Relaxed point defects in HgIn2SnP4 (I-42m)

Each is one defect in a periodic cell, named by the atoms that it adds and removes. Nearby atoms may have rearranged, and its site needn't be the most stable one. Unless it was free, the lattice is the bulk crystal's, which may come from another functional.

One interstitial Sn atom (Hg6In12P24Sn7, charge +4), loosely relaxed in r2SCAN:
49
Lattice="2.9577 -8.8732 -5.8517 2.9577 8.8732 -5.8517 8.8732 -2.9577 5.8517" pbc="T T T"
In 5.919 -2.954 -8.806
In 5.852 2.934 -8.818
In 8.562 -0.02 -8.746
P 4.464 1.479 -7.297
P 7.293 -1.509 -7.231
P 4.575 -4.351 -7.145
Hg 3.01 2.976 -5.857
Hg 8.886 -2.911 -5.849
Sn 5.865 0.001 -5.843
Sn 11.805 -0.026 -5.789
Hg 8.641 3.098 -5.755
Sn 5.972 -5.866 -5.743
Hg 2.992 -2.931 -5.743
Hg 3.081 8.62 -5.726
P 4.382 -7.351 -4.479
P 13.217 -4.473 -4.383
P 7.431 -4.397 -4.357
P 10.36 -1.486 -4.383
P 7.379 1.411 -4.407
P 4.478 4.489 -4.421
P 4.469 -1.42 -4.335
P 10.609 -7.149 -4.058
Sn 8.89 -8.863 -3.376
In 5.918 2.95 -2.996
In 11.805 2.885 -2.964
In 5.93 -2.936 -2.945
In 11.839 -2.913 -2.89
In 2.944 0.01 -2.935
In 8.907 0.004 -2.943
In 8.81 5.6 -2.905
In 8.939 -5.589 -2.764
P 7.501 -7.519 -1.653
P 10.205 -10.267 -1.642
P 4.407 -4.427 -1.572
P 1.47 -1.521 -1.553
P 7.518 -1.574 -1.469
P 10.352 1.454 -1.457
P 4.332 1.596 -1.487
P 7.313 4.328 -1.381
P 10.435 -4.295 -1.279
Hg 5.885 -0.024 -0.584
Sn 2.901 -3.021 -0.162
Sn 8.907 2.933 -0.08
Sn 8.92 -2.904 0.125
P 10.331 -7.417 1.417
P 7.432 -4.485 1.396
P 10.391 -1.425 1.493
P 4.222 -1.678 1.621
In 9.184 0.043 3.114

One interstitial Sn atom (Hg6In12P24Sn7, charge +2), loosely relaxed in r2SCAN:
49
Lattice="2.9577 -8.8732 -5.8517 2.9577 8.8732 -5.8517 8.8732 -2.9577 5.8517" pbc="T T T"
Hg 5.909 -0.032 -11.657
In 8.863 -0.014 -8.799
In 5.735 -2.841 -8.638
P 4.684 1.183 -7.578
P 4.358 -4.511 -7.267
P 7.421 -1.514 -7.31
Hg 4.117 2.853 -6.008
Sn 5.917 -5.918 -5.879
Sn 5.997 -0.111 -5.833
Sn 11.735 -0.014 -5.827
Hg 8.809 -2.968 -5.743
P 4.491 -7.406 -4.459
P 7.325 -4.477 -4.374
P 13.187 -4.416 -4.414
P 4.425 -1.469 -4.414
P 10.273 -1.424 -4.357
P 7.35 1.471 -4.416
P 4.537 4.614 -4.326
In 3.043 -5.898 -3.067
In 11.651 -2.993 -2.957
In 8.818 -5.94 -2.918
In 5.876 -2.961 -2.933
In 2.967 0.004 -2.935
In 8.786 0.008 -2.894
In 5.908 2.918 -2.913
P 7.368 -7.436 -1.459
P 4.391 -4.433 -1.475
P 1.465 -1.466 -1.486
P 7.348 -1.5 -1.455
P 4.4 1.502 -1.475
P 10.209 1.6 -1.487
P 7.263 4.537 -1.524
P 10.274 -4.459 -1.43
P 10.173 -10.451 -1.348
Sn 3.003 -2.866 -0.088
Sn 8.686 3.129 -0.091
Hg 5.902 -5.917 -0.021
Hg 11.777 -5.937 0.046
Sn 8.793 -2.983 -0.044
Hg 5.933 0.055 -0.006
Sn 10.609 0.974 1.031
P 7.373 -4.435 1.448
P 4.417 -1.453 1.414
P 10.273 -7.447 1.457
P 10.193 -1.562 1.512
P 7.399 1.53 1.453
In 8.874 -5.896 2.898
In 5.855 -2.962 2.852
In 8.64 -0.115 3.1

One interstitial Sn atom (Hg6In12P24Sn7, charge +3, atomic moments summing to 0.6 μB), loosely relaxed in r2SCAN:
49
Lattice="2.9577 -8.8732 -5.8517 2.9577 8.8732 -5.8517 8.8732 -2.9577 5.8517" pbc="T T T"
In 5.919 -2.947 -8.81
In 8.643 -0.023 -8.786
In 5.882 2.935 -8.794
P 7.327 -1.494 -7.264
P 4.467 1.464 -7.299
P 4.553 -4.363 -7.181
Sn 5.814 5.813 -5.97
Hg 2.978 2.937 -5.867
Sn 5.967 -5.877 -5.783
Hg 2.985 -2.942 -5.753
Hg 8.886 -2.914 -5.847
Sn 5.883 -0.007 -5.847
Hg 8.738 3.013 -5.812
Hg 3.027 8.76 -5.806
Sn 11.811 -0.022 -5.745
P 4.414 -7.341 -4.457
P 7.411 -4.404 -4.369
P 13.263 -4.437 -4.394
P 10.347 -1.482 -4.354
P 7.373 1.421 -4.405
P 4.434 4.438 -4.403
P 4.472 -1.433 -4.348
Sn 8.906 -8.836 -3.239
In 5.925 2.946 -2.974
In 11.818 2.915 -2.953
In 8.821 5.69 -2.959
In 5.919 -2.949 -2.93
In 11.842 -2.933 -2.896
In 2.95 -0.003 -2.931
In 8.879 0.016 -2.923
In 8.941 -5.638 -2.814
P 10.289 -10.324 -1.516
P 7.432 -7.44 -1.517
P 4.406 -4.432 -1.522
P 1.473 -1.514 -1.517
P 7.478 -1.547 -1.463
P 10.354 1.471 -1.464
P 4.359 1.569 -1.486
P 7.347 4.377 -1.421
P 10.417 -4.323 -1.309
Hg 5.753 -0.147 -0.423
Sn 8.945 2.994 -0.089
Sn 8.894 -2.917 0.085
P 7.431 -4.477 1.4
P 10.344 -7.413 1.454
P 4.284 -1.614 1.461
P 10.369 -1.465 1.486
P 7.62 1.699 1.661
In 9.141 0.055 3.053

One interstitial Sn atom (Hg6In12P24Sn7, charge +1, atomic moments summing to 0.5 μB), relaxed in r2SCAN:
49
Lattice="2.9577 -8.8732 -5.8517 2.9577 8.8732 -5.8517 8.8732 -2.9577 5.8517" pbc="T T T"
Hg 5.915 0.001 -11.659
In 5.754 -3.032 -8.843
In 8.845 -0.041 -8.777
P 4.688 1.237 -7.562
P 7.351 -1.584 -7.393
P 4.348 -4.472 -7.25
Sn 5.907 -5.892 -5.889
Sn 5.976 -0.147 -5.901
Hg 4.273 2.938 -5.943
Hg 8.804 2.918 -5.856
Hg 8.806 -2.957 -5.845
Sn 11.712 -0.013 -5.796
P 4.514 -7.388 -4.45
P 7.32 -4.438 -4.406
P 13.22 -4.388 -4.381
P 10.257 -1.462 -4.363
P 4.386 -1.436 -4.432
P 7.324 1.399 -4.435
P 4.811 4.709 -4.29
In 3.052 -5.882 -3.064
In 5.859 -2.932 -2.978
In 2.908 0.036 -2.968
In 8.759 -5.912 -2.919
In 11.667 -2.977 -2.916
In 8.762 -0.038 -2.912
In 6.008 2.928 -2.894
In 11.823 2.95 -2.891
P 4.425 -4.406 -1.488
P 1.489 -1.468 -1.454
P 4.374 1.553 -1.536
P 10.141 1.57 -1.49
P 7.351 4.498 -1.46
P 7.343 -7.441 -1.442
P 10.233 -4.446 -1.425
P 7.301 -1.5 -1.448
P 10.189 -10.39 -1.33
Sn 3.126 -2.784 -0.072
Sn 8.681 -3.051 -0.031
Hg 5.92 0.154 -0.043
Sn 8.767 3.093 0.002
Hg 11.748 -5.92 0.052
Sn 10.709 0.656 0.875
P 4.515 -1.368 1.441
P 10.26 -7.44 1.476
P 7.311 -4.507 1.493
P 7.355 1.582 1.476
P 9.947 -1.674 1.611
In 5.876 -2.944 2.897
In 8.604 0.009 3.106

One interstitial In atom (Hg6In13P24Sn6, charge +3), loosely relaxed in r2SCAN:
49
Lattice="2.9577 -8.8732 -5.8517 2.9577 8.8732 -5.8517 8.8732 -2.9577 5.8517" pbc="T T T"
In 5.929 -2.967 -8.827
In 8.65 -0.042 -8.786
In 5.887 2.922 -8.813
P 7.329 -1.516 -7.273
P 4.475 1.453 -7.317
P 4.548 -4.384 -7.217
Hg 8.892 -2.944 -5.855
Sn 5.891 -0.022 -5.867
Hg 2.998 2.931 -5.86
Sn 5.977 -5.886 -5.819
Hg 3.003 -2.953 -5.78
Sn 11.827 -0.035 -5.765
Hg 8.73 3.038 -5.797
Hg 3.082 8.694 -5.763
P 4.428 -7.348 -4.473
P 13.259 -4.47 -4.414
P 7.409 -4.42 -4.381
P 10.362 -1.5 -4.379
P 4.479 -1.445 -4.367
P 7.39 1.405 -4.429
P 4.47 4.447 -4.43
In 8.892 -8.887 -3.232
In 5.936 2.931 -2.999
In 11.831 2.901 -2.97
In 8.826 5.671 -2.957
In 8.954 -5.68 -2.858
In 5.935 -2.943 -2.941
In 11.851 -2.947 -2.914
In 2.975 -0.007 -2.94
In 8.894 -0.009 -2.943
P 10.276 -10.319 -1.551
P 7.472 -7.481 -1.553
P 4.423 -4.442 -1.551
P 1.492 -1.525 -1.538
P 7.478 -1.541 -1.463
P 10.373 1.449 -1.483
P 4.394 1.545 -1.49
P 7.352 4.35 -1.431
P 10.423 -4.351 -1.347
Hg 5.899 -0.023 -0.326
Sn 2.901 -3.048 -0.145
Sn 8.944 2.953 -0.11
Sn 8.913 -2.935 0.049
P 10.357 -7.423 1.431
P 7.449 -4.481 1.39
P 4.287 -1.631 1.49
P 10.381 -1.485 1.467
P 7.579 1.638 1.598
In 9.122 0.041 3.011

One interstitial In atom (Hg6In13P24Sn6, charge +1), relaxed in r2SCAN:
49
Lattice="2.9577 -8.8732 -5.8517 2.9577 8.8732 -5.8517 8.8732 -2.9577 5.8517" pbc="T T T"
Hg 5.919 -0.016 -11.665
In 5.627 -3.019 -8.809
In 8.835 -0.069 -8.775
P 4.611 1.231 -7.562
P 7.297 -1.588 -7.406
P 4.33 -4.504 -7.178
Hg 4.216 2.947 -5.979
Sn 5.948 -0.141 -5.894
Hg 8.845 2.927 -5.864
Sn 5.923 -5.906 -5.848
Hg 8.758 -2.938 -5.844
Sn 11.736 -0.026 -5.825
P 7.311 1.425 -4.455
P 4.506 -7.413 -4.437
P 7.359 -4.465 -4.375
P 13.171 -4.34 -4.396
P 4.42 -1.464 -4.392
P 10.23 -1.431 -4.395
P 4.673 4.65 -4.304
In 3.033 -5.907 -3.07
In 11.6 -2.968 -2.952
In 8.812 -5.953 -2.909
In 5.903 -2.956 -2.94
In 2.95 0.007 -2.92
In 8.781 0.021 -2.915
In 5.962 2.914 -2.906
P 7.351 -7.463 -1.457
P 4.416 -4.435 -1.495
P 1.487 -1.487 -1.458
P 4.398 1.528 -1.48
P 10.192 1.606 -1.508
P 7.301 4.516 -1.494
P 10.201 -10.424 -1.365
P 10.253 -4.456 -1.414
P 7.356 -1.486 -1.448
Sn 3.083 -2.849 -0.069
Sn 8.775 -2.988 -0.011
Hg 5.965 0.124 -0.008
Sn 8.743 3.131 -0.047
Hg 11.748 -5.912 0.096
In 10.621 0.905 0.969
P 4.475 -1.41 1.424
P 10.248 -7.449 1.478
P 7.349 -4.454 1.452
P 10.19 -1.597 1.523
P 7.424 1.555 1.485
In 8.852 -5.897 2.924
In 5.865 -2.96 2.872
In 8.71 -0.09 3.096

One interstitial In atom (Hg6In13P24Sn6, charge +2, atomic moments summing to 0.6 μB), loosely relaxed in r2SCAN:
49
Lattice="2.9577 -8.8732 -5.8517 2.9577 8.8732 -5.8517 8.8732 -2.9577 5.8517" pbc="T T T"
In 5.932 -2.968 -8.814
In 8.705 -0.04 -8.791
In 5.913 2.924 -8.798
P 4.521 -4.413 -7.252
P 7.348 -1.506 -7.279
P 4.481 1.447 -7.314
Sn 5.835 5.818 -5.961
Hg 8.902 -2.946 -5.854
Sn 5.905 -0.019 -5.856
Hg 2.976 2.921 -5.877
Sn 5.96 -5.899 -5.833
Hg 2.997 -2.958 -5.806
Sn 11.837 -0.027 -5.75
Hg 8.766 2.988 -5.815
Hg 3.051 8.782 -5.82
P 4.454 -7.354 -4.447
P 7.395 -4.424 -4.397
P 13.306 -4.442 -4.403
P 4.476 -1.456 -4.378
P 10.366 -1.493 -4.364
P 7.375 1.418 -4.4
P 4.441 4.419 -4.418
In 8.883 -8.881 -3.135
In 5.927 2.941 -2.966
In 8.844 5.732 -2.978
In 8.94 -5.739 -2.905
In 5.92 -2.958 -2.933
In 11.859 -2.959 -2.915
In 2.97 -0.02 -2.938
In 8.889 -0.001 -2.931
P 10.34 -10.361 -1.475
P 7.418 -7.421 -1.468
P 4.418 -4.444 -1.51
P 1.486 -1.522 -1.518
P 7.466 -1.542 -1.475
P 4.392 1.53 -1.489
P 10.375 1.471 -1.489
P 10.402 -4.383 -1.386
P 7.386 4.383 -1.448
Hg 5.908 -0.022 -0.267
Sn 8.974 2.998 -0.089
Sn 8.9 -2.955 0.023
P 10.373 -7.422 1.449
P 7.439 -4.472 1.394
P 4.32 -1.6 1.409
P 10.371 -1.512 1.449
P 7.537 1.589 1.467
In 8.882 -5.954 2.88
In 9.07 0.03 2.954

P in place of one Hg atom (Hg5In12P25Sn6, charge +3), relaxed in r2SCAN:
48
Lattice="2.9577 -8.8732 -5.8517 2.9577 8.8732 -5.8517 8.8732 -2.9577 5.8517" pbc="T T T"
In 6.001 -2.918 -8.785
In 8.848 -0.086 -8.758
In 5.818 2.954 -8.774
P 4.437 -4.38 -7.348
P 4.448 1.455 -7.275
P 7.351 -1.461 -7.237
Sn 5.886 -5.906 -5.97
P 2.968 -8.865 -5.85
Hg 8.802 -3.035 -5.813
Sn 5.869 -0.009 -5.803
Sn 11.803 -0.018 -5.776
Hg 8.854 2.932 -5.847
Hg 2.97 2.971 -5.848
Sn 5.935 5.928 -5.76
P 4.287 -7.519 -4.558
P 13.462 -4.278 -4.555
P 7.271 -4.535 -4.366
P 10.321 -1.497 -4.406
P 7.362 1.454 -4.403
P 4.457 4.451 -4.384
P 4.39 -1.468 -4.347
In 8.872 -5.929 -2.949
In 5.885 -2.953 -2.914
In 11.845 -2.881 -2.939
In 8.847 -0.002 -2.939
In 2.949 0.087 -2.923
In 5.932 2.947 -2.928
In 11.749 2.984 -2.939
In 8.914 5.821 -2.923
P 7.429 -7.457 -1.492
P 4.362 -4.404 -1.472
P 10.366 -4.428 -1.529
P 7.411 -1.504 -1.471
P 10.349 1.473 -1.476
P 4.444 1.489 -1.437
P 7.401 4.42 -1.438
P 10.517 -10.49 -1.3
P 1.341 -1.323 -1.298
Sn 8.913 -2.951 -0.075
Sn 8.912 2.959 -0.08
Hg 11.811 -5.874 -0.005
Hg 5.998 0.017 0.014
P 7.438 -4.408 1.377
P 10.341 -1.497 1.411
P 10.322 -7.369 1.46
P 4.495 -1.473 1.498
P 7.491 1.53 1.481
In 8.969 -0.005 2.905

P in place of one Hg atom (Hg5In12P25Sn6, charge +1), loosely relaxed in r2SCAN:
48
Lattice="2.9577 -8.8732 -5.8517 2.9577 8.8732 -5.8517 8.8732 -2.9577 5.8517" pbc="T T T"
In 8.812 -0.067 -8.857
In 5.804 2.905 -8.862
In 6.016 -2.913 -8.841
P 4.452 -4.387 -7.389
P 7.366 -1.446 -7.28
P 4.427 1.47 -7.271
Sn 5.848 -5.937 -5.972
Hg 8.855 -2.995 -5.838
Sn 5.889 0.002 -5.828
Hg 2.93 2.943 -5.758
Hg 8.883 2.975 -5.757
P 4.239 -7.569 -4.625
P 13.491 -4.268 -4.564
P 7.29 -4.506 -4.449
P 4.42 -1.469 -4.374
P 10.318 -1.422 -4.412
P 7.367 1.444 -4.366
P 4.518 4.424 -4.387
In 8.846 -5.893 -2.972
In 11.861 -2.866 -2.992
In 5.908 -2.979 -2.939
In 2.936 -0.031 -2.857
In 8.847 -0.014 -2.885
In 5.932 2.936 -2.885
In 11.877 3.002 -2.83
P 7.275 -7.332 -1.554
P 4.466 -4.562 -1.542
P 10.357 -4.399 -1.54
P 7.399 -1.531 -1.434
P 4.43 1.467 -1.431
P 10.362 1.475 -1.439
P 7.438 4.428 -1.445
P 10.308 -10.243 -1.224
P 1.563 -1.529 -1.201
Sn 8.708 -8.733 -0.032
Hg 11.814 -5.893 -0.028
Sn 3.116 -3.099 -0.002
Sn 8.906 -2.971 -0.013
Hg 5.961 0.002 0.05
Sn 8.939 2.989 -0.047
P 10.276 -7.354 1.436
P 7.461 -4.397 1.509
P 4.481 -1.54 1.486
P 10.304 -1.526 1.523
P 7.474 1.556 1.466
In 5.999 -2.912 3.024
In 8.834 -0.006 2.975
P 8.881 -2.987 5.666

P in place of one In atom (Hg6In11P25Sn6, charge +2), relaxed in r2SCAN:
48
Lattice="2.9577 -8.8732 -5.8517 2.9577 8.8732 -5.8517 8.8732 -2.9577 5.8517" pbc="T T T"
In 5.919 -2.956 -8.769
In 8.888 -0.003 -8.703
P 4.616 1.66 -7.475
P 4.442 -4.455 -7.318
P 7.38 -1.471 -7.286
Sn 5.979 0.064 -5.889
Hg 8.851 2.891 -5.865
Sn 5.845 5.875 -5.881
Sn 5.872 -5.859 -5.816
Hg 3.024 -2.965 -5.824
Hg 8.894 -2.981 -5.85
Hg 14.727 -2.932 -5.817
Sn 11.897 -0.08 -5.831
P 7.396 -4.47 -4.385
P 13.295 -4.475 -4.387
P 10.365 -1.463 -4.392
P 4.456 -1.374 -4.435
P 7.344 1.492 -4.356
P 4.449 4.438 -4.372
P 4.285 -7.218 -4.214
In 5.885 -2.968 -3.024
In 11.863 -2.933 -2.964
P 2.966 -5.913 -2.924
In 8.938 -5.907 -2.92
In 2.94 0.028 -2.932
In 8.823 -0.036 -2.93
In 11.834 2.943 -2.874
In 5.868 2.951 -2.854
P 4.258 -4.586 -1.634
P 10.367 -10.348 -1.508
P 7.345 -1.544 -1.463
P 10.295 1.477 -1.481
P 7.418 4.413 -1.456
P 7.499 -7.413 -1.416
P 10.397 -4.408 -1.426
P 1.478 -1.456 -1.433
P 4.346 1.489 -1.383
Sn 8.868 -2.966 -0.036
Hg 5.914 -0.003 0.017
Hg 11.839 0.066 -0.023
Sn 8.87 2.954 -0.01
P 7.425 -4.459 1.406
P 4.382 -1.517 1.42
P 10.357 -1.502 1.387
P 7.422 1.493 1.437
P 10.533 -7.574 1.621
In 5.909 -2.986 2.892
In 8.907 0.001 2.869

Hg in place of one P atom (Hg7In12P23Sn6, charge +1), loosely relaxed in r2SCAN:
48
Lattice="2.9577 -8.8732 -5.8517 2.9577 8.8732 -5.8517 8.8732 -2.9577 5.8517" pbc="T T T"
In 5.951 -2.919 -8.834
In 8.93 -0.2 -8.473
In 5.692 2.942 -8.476
P 4.497 -4.39 -7.409
P 7.329 -1.569 -7.173
P 4.309 1.392 -7.114
Sn 5.94 -5.968 -6.06
Hg 3.02 -2.963 -5.907
Sn 5.906 -0.025 -5.78
Sn 11.846 0.018 -5.776
Hg 8.939 -3.047 -5.748
P 7.336 -4.527 -4.455
P 13.259 -4.435 -4.393
P 4.444 -1.493 -4.375
P 10.388 -1.464 -4.364
P 7.44 1.45 -4.436
P 4.495 4.5 -4.421
Hg 4.411 -7.39 -4.306
In 8.861 -5.928 -2.988
In 5.926 -3.013 -2.971
In 3.014 0.062 -2.974
In 6.023 3.007 -3.02
In 11.801 -2.976 -2.88
In 8.873 -0.006 -2.914
P 4.547 1.546 -1.61
P 10.326 -10.216 -1.488
P 10.304 -4.473 -1.455
P 7.401 -1.531 -1.482
P 1.563 -1.448 -1.482
P 10.346 1.529 -1.48
P 7.451 4.476 -1.495
P 7.457 -7.41 -1.434
P 4.407 -4.405 -1.439
Hg 11.544 5.695 -0.308
Hg 5.928 0.033 -0.092
Hg 5.949 -5.891 -0.024
Sn 8.88 -2.96 -0.03
Sn 2.98 -2.909 0.008
Sn 8.865 2.978 -0.044
Hg 11.728 0.095 0.109
P 7.428 -4.391 1.448
P 4.4 -1.389 1.447
P 7.41 1.514 1.391
P 10.423 -7.43 1.481
P 10.29 -1.499 1.467
In 8.911 -5.891 2.909
In 5.937 -2.888 2.892
In 8.895 0.087 2.882

Hg in place of one P atom (Hg7In12P23Sn6, charge +3), relaxed in r2SCAN:
48
Lattice="2.9577 -8.8732 -5.8517 2.9577 8.8732 -5.8517 8.8732 -2.9577 5.8517" pbc="T T T"
In 5.942 -2.965 -8.829
In 9.082 -0.256 -8.501
In 5.633 3.152 -8.498
P 4.428 -4.42 -7.345
P 7.315 -1.496 -7.263
P 4.39 1.406 -7.248
Sn 6.125 -5.718 -6.095
Hg 2.977 -2.894 -5.874
Hg 8.956 -2.945 -5.87
Sn 5.91 0.008 -5.802
Sn 11.838 0.004 -5.808
Hg 8.87 2.953 -5.822
Sn 5.915 5.923 -5.814
Hg 4.415 -7.412 -4.376
P 13.251 -4.484 -4.368
P 7.383 -4.438 -4.39
P 4.446 -1.456 -4.386
P 10.376 -1.446 -4.377
P 7.397 1.451 -4.394
P 4.466 4.435 -4.407
In 8.898 -5.931 -2.958
In 2.956 0.03 -2.963
In 5.97 2.976 -2.959
In 11.792 -2.972 -2.924
In 5.897 -2.942 -2.934
In 8.872 0 -2.913
P 10.325 -10.27 -1.476
P 10.315 -4.434 -1.468
P 1.547 -1.494 -1.463
P 7.415 -1.512 -1.474
P 4.469 1.473 -1.498
P 10.345 1.506 -1.476
P 7.434 4.427 -1.468
P 7.437 -7.379 -1.423
P 4.433 -4.408 -1.423
Hg 11.539 5.646 -0.286
Sn 8.867 -2.965 -0.029
Hg 5.986 0.003 -0.038
Hg 11.766 0.041 0.036
Sn 8.866 2.933 -0.03
P 10.367 -7.372 1.425
P 7.42 -4.408 1.435
P 4.45 -1.465 1.423
P 10.32 -1.512 1.433
P 7.422 1.497 1.434
In 8.866 -5.889 2.918
In 5.938 -2.957 2.91
In 8.894 0.004 2.876

Hg in place of one P atom (Hg7In12P23Sn6, charge -1, atomic moments summing to 1 μB), loosely relaxed in r2SCAN:
48
Lattice="2.9577 -8.8732 -5.8517 2.9577 8.8732 -5.8517 8.8732 -2.9577 5.8517" pbc="T T T"
In 5.943 -2.879 -8.823
In 8.89 -0.132 -8.636
In 5.776 2.931 -8.636
P 4.506 -4.384 -7.405
P 7.379 -1.552 -7.189
P 4.354 1.436 -7.159
Sn 5.897 -5.955 -5.964
Hg 3.008 -2.986 -5.883
Sn 5.927 -0.015 -5.825
Hg 8.946 -3.014 -5.729
Hg 4.364 -7.478 -4.353
P 7.373 -4.499 -4.438
P 13.245 -4.433 -4.415
P 4.465 -1.472 -4.388
P 10.418 -1.435 -4.361
P 7.43 1.462 -4.43
P 4.488 4.518 -4.415
In 5.928 -3.012 -2.962
In 5.993 3.004 -3
In 8.838 -5.94 -2.948
In 11.824 -2.962 -2.879
In 3.009 0.042 -2.949
In 8.88 0.004 -2.916
P 4.507 1.564 -1.572
P 10.317 -10.261 -1.495
P 10.31 -4.453 -1.456
P 4.396 -4.414 -1.46
P 1.538 -1.476 -1.498
P 7.406 -1.519 -1.476
P 7.446 4.457 -1.474
P 7.44 -7.448 -1.437
P 10.334 1.528 -1.45
Hg 11.658 5.782 -0.205
Hg 5.947 -5.899 -0.059
Hg 5.877 0.013 -0.068
Sn 8.914 -8.839 0.045
Sn 8.878 -2.958 -0.019
Sn 2.994 -2.914 -0.016
Sn 8.84 2.96 0.001
Hg 11.765 0.064 0.103
P 7.419 -4.406 1.436
P 7.376 1.485 1.422
P 10.365 -7.377 1.486
P 4.44 -1.478 1.455
P 10.289 -1.501 1.483
In 8.882 -5.892 2.915
In 5.943 -2.928 2.899
In 8.879 0.07 2.916

Hg in place of one P atom (Hg7In12P23Sn6, charge -3), loosely relaxed in r2SCAN:
48
Lattice="2.9577 -8.8732 -5.8517 2.9577 8.8732 -5.8517 8.8732 -2.9577 5.8517" pbc="T T T"
In 5.929 -2.845 -8.818
In 8.943 -0.144 -8.749
In 5.758 2.985 -8.736
P 4.498 -4.385 -7.417
P 7.427 -1.55 -7.205
P 4.36 1.472 -7.17
Sn 5.824 -5.994 -5.911
Hg 3.005 -2.991 -5.877
Sn 5.959 0.001 -5.875
Hg 8.946 -3.002 -5.694
P 13.271 -4.392 -4.452
P 7.37 -4.515 -4.438
P 4.494 -1.454 -4.42
P 10.444 -1.42 -4.354
P 7.431 1.475 -4.43
P 4.476 4.53 -4.41
Hg 4.399 -7.437 -4.199
In 5.916 -3.03 -2.968
In 3 0.009 -2.955
In 5.976 3.008 -2.987
In 8.804 -5.967 -2.929
In 11.85 -2.961 -2.879
In 8.887 0.01 -2.921
P 4.469 1.566 -1.573
P 10.33 -10.319 -1.475
P 4.371 -4.426 -1.477
P 10.304 -4.446 -1.471
P 1.526 -1.501 -1.524
P 7.405 -1.52 -1.492
P 7.444 4.453 -1.461
P 7.441 -7.503 -1.428
P 10.313 1.534 -1.423
Hg 5.939 -5.92 -0.132
Hg 5.829 0.001 -0.077
Sn 8.964 -8.832 0.038
Sn 8.867 -2.964 -0.022
Sn 3 -2.918 -0.039
Hg 11.766 0.043 0.124
Sn 8.82 2.963 0.053
P 7.398 -4.419 1.402
P 4.492 -1.563 1.439
P 7.337 1.452 1.433
P 10.304 -7.295 1.5
P 10.265 -1.511 1.496
In 8.829 -5.867 2.922
In 5.967 -2.953 2.903
In 8.836 0.051 2.946
Hg 8.902 -2.975 5.761

Hg in place of one P atom (Hg7In12P23Sn6, charge +2, atomic moments summing to 0.6 μB), relaxed in r2SCAN:
48
Lattice="2.9577 -8.8732 -5.8517 2.9577 8.8732 -5.8517 8.8732 -2.9577 5.8517" pbc="T T T"
In 5.947 -2.943 -8.83
In 9.014 -0.238 -8.49
In 5.653 3.061 -8.49
P 4.462 -4.403 -7.383
P 7.324 -1.533 -7.217
P 4.352 1.398 -7.187
Sn 6.007 -5.854 -6.047
Hg 2.998 -2.935 -5.9
Hg 8.946 -3.001 -5.806
Sn 5.911 -0.008 -5.792
Sn 11.842 0.01 -5.794
P 7.365 -4.477 -4.426
P 13.256 -4.461 -4.38
P 4.446 -1.478 -4.386
P 10.382 -1.453 -4.371
P 7.413 1.454 -4.41
P 4.48 4.47 -4.417
Hg 4.408 -7.411 -4.311
In 8.877 -5.932 -2.977
In 5.914 -2.98 -2.956
In 2.991 0.046 -2.973
In 5.989 2.996 -2.985
In 11.794 -2.976 -2.906
In 8.871 -0.001 -2.913
P 4.501 1.514 -1.555
P 10.335 -10.241 -1.48
P 10.308 -4.456 -1.466
P 1.56 -1.466 -1.471
P 7.407 -1.523 -1.479
P 10.346 1.519 -1.478
P 7.444 4.452 -1.482
P 7.447 -7.396 -1.43
P 4.422 -4.409 -1.432
Hg 11.548 5.674 -0.289
Hg 5.953 0.023 -0.076
Hg 5.932 -5.907 0.009
Sn 8.874 -2.964 -0.034
Sn 2.97 -2.93 0.023
Sn 8.867 2.957 -0.037
Hg 11.748 0.068 0.071
P 10.391 -7.394 1.449
P 7.426 -4.398 1.441
P 10.306 -1.507 1.447
P 4.434 -1.431 1.432
P 7.413 1.506 1.407
In 8.889 -5.885 2.919
In 5.944 -2.922 2.906
In 8.896 0.049 2.872

Hg in place of one P atom (Hg7In12P23Sn6, charge -2, atomic moments summing to 0.5 μB), loosely relaxed in r2SCAN:
48
Lattice="2.9577 -8.8732 -5.8517 2.9577 8.8732 -5.8517 8.8732 -2.9577 5.8517" pbc="T T T"
In 5.939 -2.86 -8.832
In 8.892 0.003 -8.622
In 5.805 2.911 -8.625
P 4.52 -4.392 -7.41
P 7.407 -1.534 -7.212
P 4.359 1.423 -7.155
Sn 5.904 -5.971 -5.937
Hg 3.012 -3.012 -5.87
Sn 5.937 -0.033 -5.829
Hg 8.956 -2.995 -5.741
P 13.257 -4.426 -4.457
Hg 4.353 -7.468 -4.363
P 7.397 -4.494 -4.438
P 4.471 -1.48 -4.382
P 10.443 -1.437 -4.362
P 7.43 1.458 -4.433
P 4.479 4.515 -4.423
In 5.932 -3.03 -2.96
In 5.978 2.994 -3.004
In 8.835 -5.953 -2.935
In 11.848 -2.982 -2.893
In 2.987 0.013 -2.938
In 8.887 -0.006 -2.926
P 10.267 -10.285 -1.554
P 4.496 1.547 -1.576
P 10.328 -4.459 -1.456
P 1.486 -1.476 -1.498
P 7.411 -1.526 -1.478
P 10.321 1.521 -1.452
P 7.438 4.448 -1.487
P 7.489 -7.442 -1.369
P 4.401 -4.422 -1.445
Hg 5.957 -5.893 -0.05
Hg 5.856 -0.017 -0.058
Sn 8.885 -2.968 -0.022
Sn 2.967 -2.903 -0.04
Sn 8.826 2.955 0.009
Sn 8.976 -8.848 0.059
Hg 11.763 0.058 0.099
P 7.421 -4.398 1.436
P 7.359 1.465 1.421
P 10.382 -7.372 1.53
P 4.377 -1.462 1.451
P 10.289 -1.506 1.483
In 5.893 -2.923 2.848
In 8.869 -5.895 2.913
In 8.866 0.059 2.927
Hg 8.734 -2.966 5.685
